Relaxed crystal structures

Co5Ru (Amm2), relaxed in r2SCAN:
{"group": "Amm2", "cell": {"a": 4.105, "b": 2.52, "c": 13.068}, "sites": [["Co", "2a", 0, 0, 0], ["Co", "2a", 0, 0, 0.326], ["Co", "2a", 0, 0, 0.6614], ["Co", "2b", 0.5, 0, 0.1162], ["Co", "2b", 0.5, 0, 0.7727], ["Ru", "2b", 0.5, 0, 0.444]]}

Fe13Si3 (Pm-3m), relaxed in r2SCAN:
{"group": "Pm-3m", "cell": {"a": 5.657}, "sites": [["Fe", "1a", 0, 0, 0], ["Fe", "1b", 0.5, 0.5, 0.5], ["Fe", "3c", 0, 0.5, 0.5], ["Fe", "8g", 0.2505, 0.2505, 0.2505], ["Si", "3d", 0.5, 0, 0]]}
